Relaxed surfaces of CZr2Sb2 (P-3m1)

Miller indices refer to the conventional cell with roughly a = 3.4 Å, c = 9.5 Å. A slab's termination, or an adsorbate's site, needn't be the most stable one. Unless it was free, the lattice is the bulk crystal's, which may come from another functional.

A (0001) slab with F added as an adsorbate (3 C, 1 F, 6 Sb and 6 Zr atoms), relaxed in r2SCAN with the first 9 atoms held:
16
Lattice="0 5.8301 0 -5.049 2.9151 0 0 0 22.354" pbc="T T F"
Sb -3.366 1.943 6.244
Sb 0 1.943 6.244
Sb -1.683 4.858 6.244
Zr -1.683 0.972 8.671
Zr -3.366 3.887 8.671
Zr 0 3.887 8.671
C 0 0 9.927
C -1.683 2.915 9.927
C -3.366 5.83 9.927
Zr -3.366 1.943 11.236
Zr 0 1.943 11.155
Zr -1.683 4.858 11.155
F -3.366 1.944 13.31
Sb -1.158 0.668 13.675
Sb -0.525 3.584 13.675
Sb -3.366 4.493 13.675

A (0001) slab with F added as an adsorbate (3 C, 1 F, 6 Sb and 6 Zr atoms), relaxed in r2SCAN with the first 9 atoms held:
16
Lattice="0 5.8301 0 -5.049 2.9151 0 0 0 22.354" pbc="T T F"
Sb -3.366 1.943 6.244
Sb 0 1.943 6.244
Sb -1.683 4.858 6.244
Zr -1.683 0.972 8.671
Zr -3.366 3.887 8.671
Zr 0 3.887 8.671
C 0 0 9.927
C -1.683 2.915 9.927
C -3.366 5.83 9.927
Zr -3.34 1.942 11.201
Zr 0 1.948 11.221
Zr -1.709 4.857 11.201
Sb 0 4.009 13.395
Sb -1.568 0.911 13.664
Sb -3.481 3.826 13.664
F 0 3.68 15.305

A (0001) slab (3 C, 6 Sb and 6 Zr atoms), relaxed in r2SCAN with the first 9 atoms held:
15
Lattice="0 5.8301 0 -5.049 2.9151 0 0 0 22.354" pbc="T T F"
Sb -3.366 1.943 6.244
Sb 0 1.943 6.244
Sb -1.683 4.858 6.244
Zr -1.683 0.972 8.671
Zr -3.366 3.887 8.671
Zr 0 3.887 8.671
C 0 0 9.927
C -1.683 2.915 9.927
C -3.366 5.83 9.927
Zr -3.366 1.943 11.196
Zr 0 1.943 11.193
Zr -1.683 4.858 11.193
Sb -1.674 0.966 13.598
Sb -3.366 3.897 13.598
Sb -0.009 3.881 13.598
